Relaxed surfaces of Rh7Pt3Sn2 (P-3m1)

Miller indices refer to the conventional cell with roughly a = 5.5 Å, c = 13.6 Å. A slab's termination, or an adsorbate's site, needn't be the most stable one. Unless it was free, the lattice is the bulk crystal's, which may come from another functional.

A (0001) slab (6 Pt, 14 Rh and 4 Sn atoms), relaxed in r2SCAN:
24
Lattice="5.5373 0 0 -2.7687 4.7955 0 0 0 25.5383" pbc="T T F"
Sn 0 3.197 7.008
Pt 1.381 0.797 7.23
Pt 4.156 0.797 7.23
Pt 2.769 3.201 7.23
Rh 0 0 9.474
Rh -1.366 2.408 9.458
Rh 1.366 2.408 9.458
Rh 0 4.774 9.458
Rh 0 1.571 11.617
Rh -1.408 4.01 11.617
Rh 1.408 4.01 11.617
Sn 2.769 1.598 11.666
Rh 1.36 0.785 13.921
Rh 4.177 0.785 13.921
Sn 0 3.197 13.872
Rh 2.769 3.225 13.921
Rh 0 0 16.065
Rh 2.769 0.022 16.08
Rh 1.403 2.387 16.08
Rh 4.134 2.387 16.08
Pt 0 1.595 18.308
Pt -1.388 3.998 18.308
Pt 1.388 3.998 18.308
Sn 2.769 1.598 18.531
